Relaxed point defects in CaSGeCl (P-3m1)

Each is one defect in a periodic cell, named by the atoms that it adds and removes. Nearby atoms may have rearranged, and its site needn't be the most stable one. Unless it was free, the lattice is the bulk crystal's, which may come from another functional.

Ge in place of one Cl atom (Ca14Cl13Ge15S14, charge -3), relaxed in r2SCAN+rVV10:
56
Lattice="-8.2409 -7.1368 0 -10.3011 3.5684 0 0 0 -13.7961" pbc="T T T"
Cl -10.297 -6.011 -12.422
Cl -16.511 -2.362 -12.381
Cl -12.349 -2.382 -12.441
Cl -4.161 -2.449 -12.401
Cl -8.205 -2.339 -12.415
Cl -6.235 1.184 -12.368
Cl -10.29 1.29 -12.357
Ca -14.42 -3.56 -11.011
Ca -10.274 -3.592 -11.043
Ca -12.362 0.006 -11.025
Ca -8.27 0.015 -10.975
Ca -4.134 -0.021 -11.032
Ca -8.258 -7.088 -10.895
Ca -6.225 -3.565 -10.926
S -12.362 -4.761 -9.644
S -14.425 -1.19 -9.552
S -10.333 -1.211 -9.634
S -6.188 -1.163 -9.604
S -2.086 -1.213 -9.602
S -8.288 -4.716 -9.484
S -8.22 2.405 -9.543
Ge -12.28 -4.841 -7.359
Ge -10.215 -1.28 -7.35
Ge -6.328 -1.271 -7.329
Ge -14.465 -1.175 -7.284
Ge -2.076 -1.029 -7.324
Ge -8.266 2.379 -7.281
Ge -8.413 -4.672 -7.158
Ge -12.364 -2.401 -6.717
Ge -4.132 -2.289 -6.701
Ge -10.355 1.161 -6.709
Ge -6.154 1.159 -6.695
Ge -16.585 -2.313 -6.593
Ge -10.36 -5.921 -6.126
Ge -8.256 -2.309 -6.12
S -12.385 -2.42 -4.446
S -4.126 -2.274 -4.431
S -10.149 1.107 -4.447
S -6.107 1.076 -4.431
S -16.553 -2.347 -4.333
S -9.924 -5.59 -3.184
S -8.323 -2.873 -3.187
Ca -12.331 0.048 -3.161
Ca -14.51 -3.653 -3.096
Ca -8.104 -0.228 -2.867
Ca -3.923 0.109 -2.871
Ca -5.877 -3.619 -2.718
Ca -10.151 3.325 -2.739
Ca -10.869 -3.215 -2.254
Cl -14.114 -1.359 -1.552
Ge -8.545 -4.572 -1.466
Cl -2.083 -1.426 -1.465
Cl -8.088 2.179 -1.469
Cl -5.862 -1.123 -1.412
Cl -10.422 -0.707 -1.367
Cl -12.832 -4.808 -1.325

Ge in place of one Cl atom (Ca14Cl13Ge15S14, charge +2, atomic moments summing to 0.5 μB), loosely relaxed in r2SCAN+rVV10:
56
Lattice="-8.2409 -7.1368 0 -10.3011 3.5684 0 0 0 -13.7961" pbc="T T T"
Cl -10.338 -5.98 -12.379
Cl -16.493 -2.37 -12.375
Cl -12.418 -2.388 -12.309
Cl -8.26 -2.363 -12.341
Cl -4.119 -2.378 -12.307
Cl -10.3 1.115 -12.318
Cl -6.234 1.182 -12.296
Ca -10.337 -3.607 -11.006
Ca -6.204 -3.55 -10.976
Ca -10.3 3.543 -11.026
Ca -14.465 -3.566 -10.921
Ca -12.375 -0.026 -10.926
Ca -8.264 -0.016 -10.87
Ca -4.143 -0.008 -10.932
S -12.397 -4.762 -9.452
S -8.255 -4.778 -9.532
S -14.494 -1.165 -9.452
S -2.017 -1.189 -9.507
S -10.325 -1.295 -9.444
S -6.189 -1.205 -9.384
S -8.275 2.401 -9.398
Ge -8.387 -4.834 -7.333
Ge -2.131 -1.264 -7.303
Ge -12.488 -4.805 -7.237
Ge -10.413 -1.274 -7.23
Ge -14.54 -1.22 -7.241
Ge -6.255 -1.227 -7.162
Ge -8.332 2.316 -7.178
Ge -10.416 -5.994 -6.596
Ge -8.311 -2.466 -6.518
Ge -16.629 -2.38 -6.515
Ge -12.503 -2.399 -6.532
Ge -4.149 -2.383 -6.517
Ge -10.37 1.1 -6.543
Ge -6.265 1.171 -6.431
S -10.132 -5.792 -4.352
S -3.571 -2.032 -4.358
S -12.791 -2.206 -4.305
S -10.141 0.711 -4.331
S -8.058 -2.573 -4.165
S -16.599 -2.18 -4.156
S -6.163 1.232 -4.189
Ca -10.36 3.119 -3.179
Ca -10.669 -3.332 -3.143
Ge -7.942 -4.584 -2.855
Ca -5.485 -3.192 -2.948
Ca -3.955 0.232 -2.755
Ca -14.547 -3.562 -2.606
Ca -8.085 -0.09 -2.614
Ca -12.228 -0.007 -2.629
Cl -12.309 -4.568 -1.407
Cl -10.205 -1.334 -1.396
Cl -5.904 -1.094 -1.36
Cl -1.956 -1.13 -1.42
Cl -8.425 2.357 -1.43
Cl -14.327 -1.141 -1.324

Ge in place of one Cl atom (Ca14Cl13Ge15S14, charge -2, atomic moments summing to 0.5 μB), loosely relaxed in r2SCAN+rVV10:
56
Lattice="-8.2409 -7.1368 0 -10.3011 3.5684 0 0 0 -13.7961" pbc="T T T"
Cl -10.284 -5.987 -12.474
Cl -12.292 -2.459 -12.432
Cl -4.056 -2.464 -12.406
Cl -16.383 -2.419 -12.41
Cl -8.219 -2.387 -12.44
Cl -6.19 1.138 -12.33
Cl -10.225 1.197 -12.338
Ca -18.486 -3.562 -11.01
Ca -10.249 -3.642 -10.982
Ca -6.145 -3.602 -11.012
Ca -12.291 -0.055 -11
Ca -4.074 -0.053 -11.015
Ca -14.354 -3.632 -10.943
Ca -8.229 -0.046 -10.935
S -8.2 -4.781 -9.602
S -10.27 -1.289 -9.552
S -14.37 -1.225 -9.56
S -6.139 -1.226 -9.626
S -1.988 -1.235 -9.65
S -12.288 -4.842 -9.513
S -8.202 2.365 -9.542
Ge -6.22 -1.366 -7.364
Ge -1.957 -1.15 -7.389
Ge -8.284 -4.781 -7.316
Ge -10.099 -1.379 -7.273
Ge -14.314 -1.267 -7.296
Ge -8.151 2.292 -7.286
Ge -12.17 -4.964 -7.224
Ge -16.469 -2.379 -6.689
Ge -4.025 -2.359 -6.743
Ge -10.234 1.067 -6.701
Ge -12.238 -2.507 -6.618
Ge -6.075 1.055 -6.622
Ge -10.133 -6.061 -6.184
Ge -8.098 -2.481 -6.175
S -4.078 -2.079 -4.49
S -12.468 -2.397 -4.359
S -16.698 -2.225 -4.434
S -10.185 0.994 -4.438
S -6.233 1.11 -4.357
Ca -12.45 0.103 -3.155
Ca -14.69 -3.539 -3.133
Ca -10.404 3.389 -3.124
S -10.106 -5.377 -2.968
Ca -6.004 -3.383 -3.044
S -8.548 -2.673 -2.983
Ca -4.057 0.227 -2.788
Ca -8.213 -0.039 -2.614
Ca -11.091 -3.075 -2.039
Cl -14.39 -1.189 -1.651
Cl -2.13 -1.317 -1.555
Ge -8.532 -4.476 -1.457
Cl -8.405 2.48 -1.534
Cl -5.912 -1.111 -1.388
Cl -13.101 -4.69 -1.292
Cl -10.621 -0.576 -1.264

S in place of one Ca atom (Ca13Cl14Ge14S15, charge +2), relaxed in r2SCAN+rVV10:
56
Lattice="-8.2409 -7.1368 0 -10.3011 3.5684 0 0 0 -13.7961" pbc="T T T"
Cl -8.252 -2.461 -12.368
Cl -12.358 -2.378 -12.442
Cl -4.032 -2.357 -12.364
Cl -6.237 1.25 -12.376
Cl -10.241 -5.988 -12.324
Cl -16.554 -2.405 -12.314
Cl -10.279 1.243 -12.338
Ca -8.284 -0.037 -11.151
Ca -4.118 0.072 -11.153
Ca -10.356 -3.637 -11.108
Ca -6.113 -3.601 -11.14
Ca -14.453 -3.477 -11.115
Ca -12.254 -0.017 -11.108
S -10.303 3.561 -10.188
S -6.163 -1.189 -9.606
S -8.237 -5.129 -9.46
S -12.43 -4.754 -9.544
S -10.247 -1.243 -9.534
S -14.372 -1.134 -9.54
S -1.737 -0.996 -9.452
S -8.575 2.565 -9.456
Ge -6.19 -1.191 -7.381
Ge -12.395 -4.731 -7.319
Ge -14.394 -1.195 -7.315
Ge -10.325 -1.224 -7.308
Ge -8.255 -4.822 -7.127
Ge -2.02 -1.162 -7.117
Ge -8.309 2.409 -7.119
Ge -4.156 -2.378 -6.606
Ge -8.233 -2.328 -6.599
Ge -6.163 1.185 -6.605
Ge -10.361 -5.897 -6.462
Ge -12.362 -2.363 -6.522
Ge -16.433 -2.327 -6.464
Ge -10.304 1.144 -6.446
S -8.225 -2.422 -4.386
S -4.081 -2.346 -4.391
S -6.238 1.208 -4.39
S -10.298 -5.945 -4.265
S -16.488 -2.386 -4.267
S -12.362 -2.374 -4.312
S -10.314 1.197 -4.25
Ca -14.416 -3.576 -2.802
Ca -10.297 -3.557 -2.803
Ca -6.159 -3.551 -2.844
Ca -12.377 -0.002 -2.789
Ca -8.24 -0.028 -2.836
Ca -4.153 0.012 -2.849
Ca -8.245 -7.134 -2.686
Cl -12.362 -4.774 -1.453
Cl -8.213 -4.698 -1.453
Cl -6.178 -1.189 -1.459
Cl -2.129 -1.188 -1.451
Cl -8.206 2.332 -1.451
Cl -14.44 -1.182 -1.444
Cl -10.29 -1.187 -1.444

S in place of one Ca atom (Ca13Cl14Ge14S15, charge -2), loosely relaxed in r2SCAN+rVV10:
56
Lattice="-8.2409 -7.1368 0 -10.3011 3.5684 0 0 0 -13.7961" pbc="T T T"
Cl -10.835 -5.851 -12.665
Cl -15.922 -2.289 -12.675
Cl -10.318 0.931 -12.45
Cl -4.111 -2.391 -12.36
Cl -8.211 -2.299 -12.377
Cl -12.317 -2.391 -12.316
Cl -6.229 1.105 -12.31
Ca -10.229 -3.732 -11.126
Ca -6.205 -3.741 -11.13
Ca -14.417 -3.626 -10.985
Ca -12.337 0.02 -10.978
Ca -8.317 0.042 -10.925
Ca -4.068 -0.049 -10.949
S -8.217 -5.564 -10.552
S -12.297 -4.795 -9.485
S -10.345 -1.255 -9.485
S -14.448 -1.227 -9.489
S -6.176 -1.226 -9.496
S -1.974 -1.193 -9.496
S -8.26 2.401 -9.492
S -8.218 -4.098 -9.146
Ge -12.381 -4.842 -7.27
Ge -14.463 -1.282 -7.273
Ge -10.336 -1.278 -7.273
Ge -6.212 -1.288 -7.285
Ge -2.096 -1.309 -7.328
Ge -8.256 2.258 -7.324
Ge -8.27 -4.854 -7.056
Ge -12.384 -2.445 -6.551
Ge -4.148 -2.448 -6.554
Ge -10.317 1.128 -6.555
Ge -10.347 -6.062 -6.512
Ge -16.484 -2.499 -6.519
Ge -6.197 1.114 -6.546
Ge -8.265 -2.428 -6.44
S -10.303 -5.997 -4.263
S -16.503 -2.388 -4.271
S -12.357 -2.408 -4.312
S -4.131 -2.381 -4.311
S -10.247 1.201 -4.308
S -6.175 1.161 -4.299
S -8.228 -2.341 -4.209
Ca -14.448 -3.563 -2.861
Ca -12.313 0.003 -2.916
Ca -10.308 -3.6 -2.83
Ca -6.162 -3.583 -2.804
Ca -8.234 0.011 -2.778
Ca -4.121 -0.018 -2.799
Ca -10.301 3.543 -2.777
Cl -14.321 -1.151 -1.571
Cl -12.435 -4.725 -1.543
Cl -10.315 -1.229 -1.495
Cl -2.059 -1.248 -1.467
Cl -8.24 -4.766 -1.433
Cl -6.169 -1.203 -1.432
Cl -8.227 2.366 -1.441

S in place of one Ca atom (Ca13Cl14Ge14S15, charge -4), loosely relaxed in r2SCAN+rVV10:
56
Lattice="-8.2409 -7.1368 0 -10.3011 3.5684 0 0 0 -13.7961" pbc="T T T"
Cl -15.676 -1.772 -12.661
Cl -11.033 -5.728 -12.557
Cl -10.415 0.567 -12.516
Cl -8.261 -2.299 -12.27
Cl -12.396 -2.454 -12.167
Cl -4.123 -2.229 -12.229
Cl -6.343 1.152 -12.212
S -18.284 -3.528 -11.694
Ca -10.28 -3.74 -10.991
Ca -6.236 -3.561 -10.944
Ca -14.741 -3.544 -10.944
Ca -12.404 -0.01 -10.868
Ca -4.15 0.039 -10.772
Ca -8.432 0.111 -10.815
S -8.15 -5.543 -10.39
S -12.47 -4.679 -9.419
S -10.342 -1.334 -9.398
S -14.512 -1.187 -9.407
S -6.31 -1.181 -9.395
S -2.088 -1.222 -9.416
S -8.438 2.432 -9.334
Ge -8.129 -4.869 -7.934
Ge -12.29 -4.802 -7.193
Ge -6.26 -1.291 -7.15
Ge -14.433 -1.218 -7.171
Ge -10.234 -1.221 -7.155
Ge -2.07 -1.172 -7.223
Ge -8.148 2.332 -7.165
Ge -10.105 -5.875 -6.641
Ge -16.537 -2.373 -6.556
Ge -12.331 -2.371 -6.525
Ge -4.106 -2.36 -6.491
Ge -6.105 1.116 -6.464
Ge -10.265 1.224 -6.492
Ge -8.27 -2.618 -6.412
S -10.22 -5.914 -4.328
S -16.545 -2.283 -4.268
S -12.333 -2.347 -4.269
S -4.136 -2.329 -4.224
S -10.221 1.25 -4.221
S -6.168 1.201 -4.206
S -8.18 -2.283 -4.115
Ca -10.256 -3.561 -2.86
Ca -14.452 -3.496 -2.906
Ca -12.293 0.07 -2.903
Ca -8.226 -7.078 -2.775
Ca -4.054 0.067 -2.839
Ca -6.176 -3.522 -2.74
Ca -8.216 0.045 -2.72
Cl -14.283 -1.113 -1.586
Cl -12.405 -4.657 -1.543
Cl -10.325 -1.217 -1.486
Cl -8.248 -4.729 -1.353
Cl -2.043 -1.161 -1.427
Cl -6.091 -1.116 -1.368
Cl -8.204 2.46 -1.385

S in place of one Ca atom (Ca13Cl14Ge14S15, charge +1, atomic moments summing to 0.6 μB), loosely relaxed in r2SCAN+rVV10:
56
Lattice="-8.2409 -7.1368 0 -10.3011 3.5684 0 0 0 -13.7961" pbc="T T T"
Cl -10.329 -5.942 -12.375
Cl -8.246 -2.453 -12.377
Cl -16.473 -2.351 -12.365
Cl -12.37 -2.392 -12.432
Cl -4.06 -2.36 -12.367
Cl -10.277 1.123 -12.398
Cl -6.23 1.229 -12.376
Ca -10.351 -3.638 -11.098
Ca -6.131 -3.605 -11.098
Ca -14.47 -3.495 -11.097
Ca -12.268 -0.021 -11.112
Ca -8.285 -0.043 -11.125
Ca -4.108 0.062 -11.124
S -10.308 3.543 -9.924
S -6.158 -1.186 -9.572
S -8.246 -4.912 -9.46
S -12.436 -4.751 -9.531
S -10.262 -1.245 -9.525
S -14.369 -1.143 -9.527
S -1.869 -1.109 -9.465
S -8.456 2.45 -9.463
Ge -12.382 -4.735 -7.306
Ge -14.402 -1.192 -7.303
Ge -10.317 -1.211 -7.3
Ge -6.181 -1.185 -7.346
Ge -8.248 -4.759 -7.169
Ge -2.053 -1.178 -7.16
Ge -8.268 2.388 -7.157
Ge -4.146 -2.374 -6.571
Ge -8.231 -2.316 -6.565
Ge -6.154 1.192 -6.571
Ge -10.33 -5.901 -6.509
Ge -12.358 -2.359 -6.532
Ge -16.451 -2.334 -6.508
Ge -10.303 1.169 -6.489
S -4.106 -2.362 -4.35
S -6.208 1.196 -4.35
S -10.295 -5.95 -4.298
S -16.493 -2.382 -4.297
S -12.36 -2.372 -4.316
S -8.23 -2.386 -4.346
S -10.307 1.202 -4.28
Ca -14.421 -3.567 -2.825
Ca -10.298 -3.565 -2.826
Ca -6.171 -3.558 -2.839
Ca -12.367 0.002 -2.812
Ca -8.241 -0.009 -2.828
Ca -4.134 0.007 -2.842
Ca -8.243 -7.131 -2.736
Cl -12.369 -4.762 -1.474
Cl -8.226 -4.716 -1.463
Cl -14.426 -1.178 -1.467
Cl -10.294 -1.2 -1.468
Cl -6.176 -1.187 -1.457
Cl -2.101 -1.189 -1.46
Cl -8.213 2.359 -1.461

S in place of one Ca atom (Ca13Cl14Ge14S15, charge -1, atomic moments summing to 0.7 μB), loosely relaxed in r2SCAN+rVV10:
56
Lattice="-8.2409 -7.1368 0 -10.3011 3.5684 0 0 0 -13.7961" pbc="T T T"
Cl -15.971 -2.311 -12.655
Cl -10.789 -5.881 -12.642
Cl -4.096 -2.394 -12.376
Cl -8.219 -2.3 -12.379
Cl -10.321 0.956 -12.442
Cl -12.352 -2.392 -12.343
Cl -6.216 1.104 -12.303
Ca -10.268 -3.703 -11.188
Ca -6.187 -3.711 -11.184
Ca -14.427 -3.633 -10.986
Ca -4.078 -0.062 -10.957
Ca -12.326 0.008 -10.998
Ca -8.324 0.053 -10.943
S -8.224 -5.611 -10.596
S -12.295 -4.799 -9.49
S -10.329 -1.293 -9.483
S -6.199 -1.257 -9.498
S -14.458 -1.224 -9.498
S -1.986 -1.216 -9.489
S -8.315 2.426 -9.492
S -8.234 -4.175 -9.203
Ge -12.364 -4.821 -7.278
Ge -14.438 -1.254 -7.288
Ge -10.319 -1.262 -7.273
Ge -6.183 -1.26 -7.288
Ge -2.074 -1.291 -7.323
Ge -8.235 2.28 -7.328
Ge -8.247 -4.826 -7.059
Ge -10.342 -6.054 -6.502
Ge -16.455 -2.489 -6.51
Ge -12.375 -2.439 -6.543
Ge -4.133 -2.44 -6.533
Ge -10.3 1.134 -6.542
Ge -6.176 1.126 -6.537
Ge -8.243 -2.402 -6.439
S -10.299 -5.992 -4.268
S -16.514 -2.387 -4.279
S -12.364 -2.404 -4.315
S -4.133 -2.385 -4.304
S -10.256 1.194 -4.308
S -6.183 1.162 -4.301
S -8.234 -2.351 -4.219
Ca -12.32 -0.002 -2.883
Ca -14.45 -3.568 -2.843
Ca -10.316 -3.599 -2.814
Ca -6.169 -3.582 -2.787
Ca -8.24 0.005 -2.762
Ca -4.125 -0.018 -2.788
Ca -10.304 3.537 -2.752
Cl -12.431 -4.736 -1.52
Cl -14.339 -1.163 -1.548
Cl -10.318 -1.231 -1.478
Cl -2.07 -1.245 -1.459
Cl -8.244 -4.764 -1.424
Cl -6.172 -1.202 -1.425
Cl -8.223 2.364 -1.431

S in place of one Ca atom (Ca13Cl14Ge14S15, charge -3, atomic moments summing to 0.6 μB), loosely relaxed in r2SCAN+rVV10:
56
Lattice="-8.2409 -7.1368 0 -10.3011 3.5684 0 0 0 -13.7961" pbc="T T T"
Cl -15.745 -1.905 -12.698
Cl -11.04 -5.703 -12.607
Cl -10.356 0.641 -12.477
Cl -8.233 -2.317 -12.298
Cl -4.077 -2.27 -12.273
Cl -12.377 -2.4 -12.231
Cl -6.311 1.156 -12.242
S -18.396 -3.461 -11.709
Ca -10.303 -3.707 -11.037
Ca -6.173 -3.596 -11.009
Ca -14.613 -3.546 -10.944
Ca -12.361 0 -10.864
Ca -4.123 0.026 -10.818
Ca -8.356 0.053 -10.831
S -8.175 -5.468 -10.492
S -12.413 -4.705 -9.415
S -10.302 -1.337 -9.397
S -14.483 -1.186 -9.405
S -6.261 -1.249 -9.408
S -2.049 -1.201 -9.41
S -8.303 2.379 -9.367
Ge -8.24 -4.745 -7.692
Ge -12.32 -4.805 -7.191
Ge -14.465 -1.221 -7.177
Ge -10.256 -1.228 -7.167
Ge -6.232 -1.242 -7.171
Ge -2.071 -1.174 -7.217
Ge -8.203 2.38 -7.185
Ge -10.155 -5.88 -6.54
Ge -12.346 -2.375 -6.528
Ge -4.106 -2.359 -6.485
Ge -16.601 -2.316 -6.52
Ge -10.274 1.22 -6.495
Ge -6.151 1.179 -6.464
Ge -8.234 -2.522 -6.429
S -10.277 -5.943 -4.258
S -12.349 -2.351 -4.288
S -16.538 -2.302 -4.243
S -8.211 -2.327 -4.167
S -4.139 -2.333 -4.233
S -10.223 1.239 -4.233
S -6.165 1.185 -4.213
Ca -14.453 -3.504 -2.887
Ca -12.297 0.05 -2.891
Ca -8.237 -7.09 -2.762
Ca -10.296 -3.567 -2.841
Ca -4.086 0.038 -2.771
Ca -6.174 -3.534 -2.744
Ca -8.215 0.026 -2.723
Cl -14.289 -1.114 -1.561
Cl -12.44 -4.659 -1.518
Cl -10.315 -1.223 -1.463
Cl -8.26 -4.724 -1.361
Cl -2.033 -1.19 -1.409
Cl -8.215 2.44 -1.391
Cl -6.129 -1.15 -1.345

S in place of one Ge atom (Ca14Cl14Ge13S15, charge +2), relaxed in r2SCAN+rVV10:
56
Lattice="-8.2409 -7.1368 0 -10.3011 3.5684 0 0 0 -13.7961" pbc="T T T"
Cl -12.356 -2.382 -12.405
Cl -4.097 -2.378 -12.398
Cl -6.148 1.144 -12.414
Cl -10.245 1.195 -12.399
Cl -16.534 -2.358 -12.263
Cl -10.15 -5.881 -12.195
Cl -8.218 -2.577 -12.206
Ca -14.405 -3.615 -11.059
Ca -8.196 -0.064 -11.061
Ca -12.318 0.014 -11.06
Ca -4.085 0.001 -11.027
Ca -6.034 -3.577 -10.94
Ca -10.411 -3.506 -10.935
Ca -10.234 3.459 -10.917
S -12.379 -4.791 -9.497
S -14.297 -1.245 -9.538
S -6.15 -1.21 -9.514
S -2.056 -1.195 -9.511
S -10.281 -1.143 -9.515
S -8.159 2.277 -9.535
S -7.379 -5.255 -8.435
S -9.001 -4.336 -7.584
Ge -12.498 -4.732 -7.281
Ge -6.131 -1.279 -7.304
Ge -14.278 -1.162 -7.322
Ge -2.03 -1.159 -7.299
Ge -10.382 -1.089 -7.301
Ge -8.192 2.246 -7.319
Ge -16.207 -2.514 -6.679
Ge -10.516 -5.925 -6.497
Ge -12.327 -2.356 -6.513
Ge -4.073 -2.365 -6.518
Ge -8.326 -2.182 -6.513
Ge -6.196 1.1 -6.515
Ge -10.304 1.271 -6.508
S -16.748 -2.24 -4.572
S -10.368 -5.874 -4.321
S -8.364 -2.354 -4.339
S -12.426 -2.316 -4.306
S -4.156 -2.317 -4.312
S -10.363 1.205 -4.302
S -6.256 1.206 -4.308
Ca -14.562 -3.491 -2.948
Ca -6.254 -3.517 -2.892
Ca -0.079 0.028 -2.854
Ca -10.409 -3.519 -2.763
Ca -12.434 0.048 -2.77
Ca -8.307 0.045 -2.789
Ca -4.206 0.056 -2.78
Cl -12.52 -4.676 -1.479
Cl -8.283 -4.727 -1.505
Cl -14.55 -1.178 -1.502
Cl -6.26 -1.191 -1.455
Cl -8.301 2.467 -1.494
Cl -10.352 -1.142 -1.414
Cl -2.119 -1.109 -1.432

S in place of one Ge atom (Ca14Cl14Ge13S15, charge -2), loosely relaxed in r2SCAN+rVV10:
56
Lattice="-8.2409 -7.1368 0 -10.3011 3.5684 0 0 0 -13.7961" pbc="T T T"
Cl -16.169 -2.551 -12.532
Cl -3.881 -2.418 -12.369
Cl -10.13 1.021 -12.402
Cl -6.003 1.032 -12.345
Cl -10.145 -5.926 -12.159
Cl -12 -2.566 -12.152
Cl -8.173 -2.614 -12.187
Ca -5.913 -3.757 -11.066
Ca -10.028 3.43 -11.085
Ca -14.204 -3.671 -10.968
Ca -8.071 -0.169 -10.968
Ca -12.156 -0.114 -10.94
Ca -3.959 -0.106 -10.879
Ca -9.861 -3.84 -10.285
S -8.025 2.168 -9.568
S -7.518 -5.187 -9.507
S -6.054 -1.374 -9.473
S -14.155 -1.29 -9.499
S -1.853 -1.239 -9.48
S -12.282 -4.917 -9.377
S -10.13 -1.197 -9.396
Ge -8.397 2.624 -7.373
S -9.474 -4.065 -7.331
Ge -14.862 -1.214 -7.32
Ge -2.216 -1.003 -7.265
Ge -12.803 -4.661 -7.212
Ge -6.376 -1.237 -7.249
Ge -10.661 -0.952 -7.23
Ge -7.005 -5.591 -7.113
Ge -4.251 -2.359 -6.59
Ge -6.546 1.21 -6.568
Ge -10.446 1.437 -6.596
Ge -12.72 -2.213 -6.55
Ge -10.755 -5.705 -6.401
Ge -8.639 -2.115 -6.414
S -16.455 -2.314 -4.408
S -12.354 -2.319 -4.325
S -4.123 -2.296 -4.338
S -10.278 1.245 -4.35
S -6.203 1.202 -4.331
S -10.336 -5.877 -4.238
S -8.31 -2.362 -4.241
Ca -8.131 -7.035 -2.965
Ca -14.516 -3.473 -2.963
Ca -6.165 -3.634 -2.943
Ca -12.365 0.094 -2.905
Ca -10.375 -3.518 -2.751
Ca -8.255 0.047 -2.844
Ca -4.168 0.039 -2.819
Cl -6.216 -1.221 -1.468
Cl -14.373 -1.11 -1.472
Cl -2.024 -1.091 -1.495
Cl -8.253 2.397 -1.465
Cl -12.48 -4.705 -1.449
Cl -8.264 -4.706 -1.447
Cl -10.348 -1.1 -1.446

S in place of one Ge atom (Ca14Cl14Ge13S15, charge +1, atomic moments summing to 0.6 μB), loosely relaxed in r2SCAN+rVV10:
56
Lattice="-8.2409 -7.1368 0 -10.3011 3.5684 0 0 0 -13.7961" pbc="T T T"
Cl -12.315 -2.398 -12.367
Cl -4.131 -2.402 -12.361
Cl -6.151 1.139 -12.41
Cl -10.241 1.218 -12.378
Cl -8.227 -2.621 -12.17
Cl -16.533 -2.369 -12.25
Cl -10.148 -5.885 -12.144
Ca -8.201 -0.093 -11.053
Ca -14.404 -3.616 -11.048
Ca -12.309 0.022 -11.043
Ca -4.103 -0.014 -10.993
Ca -6.058 -3.616 -10.853
Ca -10.401 -3.529 -10.822
Ca -10.22 3.466 -10.839
S -12.422 -4.804 -9.482
S -14.265 -1.249 -9.531
S -6.162 -1.223 -9.495
S -2.072 -1.199 -9.497
S -10.283 -1.129 -9.491
S -8.13 2.228 -9.534
S -7.359 -5.381 -8.548
S -9.031 -4.478 -7.658
Ge -12.497 -4.662 -7.26
Ge -6.161 -1.233 -7.27
Ge -14.275 -1.121 -7.309
Ge -2.096 -1.134 -7.276
Ge -10.307 -1.04 -7.262
Ge -8.188 2.249 -7.311
Ge -16.196 -2.508 -6.738
Ge -10.566 -5.928 -6.533
Ge -12.288 -2.287 -6.534
Ge -4.115 -2.333 -6.526
Ge -8.3 -2.247 -6.521
Ge -6.178 1.128 -6.527
Ge -10.33 1.324 -6.536
S -16.747 -2.234 -4.618
S -10.364 -5.858 -4.343
S -12.417 -2.314 -4.315
S -8.366 -2.325 -4.307
S -4.157 -2.315 -4.309
S -10.363 1.215 -4.316
S -6.247 1.212 -4.31
Ca -14.561 -3.484 -2.988
Ca -8.32 -7.1 -2.904
Ca -6.268 -3.511 -2.924
Ca -10.39 -3.511 -2.782
Ca -8.305 0.049 -2.823
Ca -12.428 0.051 -2.802
Ca -4.192 0.068 -2.808
Cl -12.518 -4.663 -1.494
Cl -8.274 -4.744 -1.51
Cl -14.552 -1.176 -1.53
Cl -6.249 -1.181 -1.47
Cl -2.112 -1.107 -1.45
Cl -8.302 2.483 -1.522
Cl -10.355 -1.125 -1.417

S in place of one Ge atom (Ca14Cl14Ge13S15, charge -1, atomic moments summing to 0.6 μB), loosely relaxed in r2SCAN+rVV10:
56
Lattice="-8.2409 -7.1368 0 -10.3011 3.5684 0 0 0 -13.7961" pbc="T T T"
Cl -16.132 -2.565 -12.54
Cl -3.849 -2.405 -12.374
Cl -10.094 1.024 -12.409
Cl -5.995 1.028 -12.324
Cl -8.17 -2.626 -12.189
Cl -10.126 -5.929 -12.149
Cl -11.973 -2.578 -12.14
Ca -5.889 -3.75 -11.127
Ca -10.005 3.43 -11.116
Ca -14.177 -3.676 -10.978
Ca -8.063 -0.184 -10.973
Ca -12.116 -0.113 -10.973
Ca -3.948 -0.106 -10.872
Ca -9.81 -3.866 -10.291
S -8.021 2.165 -9.562
S -7.441 -5.199 -9.514
S -6.052 -1.388 -9.467
S -14.132 -1.262 -9.532
S -1.835 -1.23 -9.466
S -12.236 -4.9 -9.369
S -10.118 -1.237 -9.388
Ge -14.728 -1.104 -7.364
Ge -8.43 2.537 -7.379
Ge -6.415 -1.225 -7.257
Ge -2.218 -0.993 -7.267
Ge -6.744 -5.656 -7.185
Ge -12.741 -4.667 -7.212
S -9.125 -4.289 -7.18
Ge -10.642 -0.989 -7.235
Ge -4.273 -2.274 -6.57
Ge -6.503 1.218 -6.554
Ge -10.482 1.402 -6.557
Ge -12.687 -2.234 -6.548
Ge -8.645 -2.152 -6.376
Ge -10.714 -5.712 -6.344
S -16.621 -2.262 -4.592
S -12.385 -2.301 -4.33
S -4.151 -2.277 -4.332
S -10.313 1.241 -4.329
S -6.251 1.193 -4.322
S -10.429 -5.88 -4.171
S -8.38 -2.304 -4.194
Ca -14.598 -3.438 -3.078
Ca -8.212 -7.023 -2.974
Ca -6.239 -3.602 -2.996
Ca -12.41 0.1 -2.872
Ca -8.299 0.075 -2.774
Ca -10.426 -3.509 -2.688
Ca -4.232 0.043 -2.74
Cl -8.274 -4.709 -1.463
Cl -12.605 -4.649 -1.477
Cl -14.482 -1.129 -1.549
Cl -2.053 -1.087 -1.479
Cl -8.284 2.486 -1.512
Cl -6.271 -1.242 -1.446
Cl -10.405 -1.084 -1.411
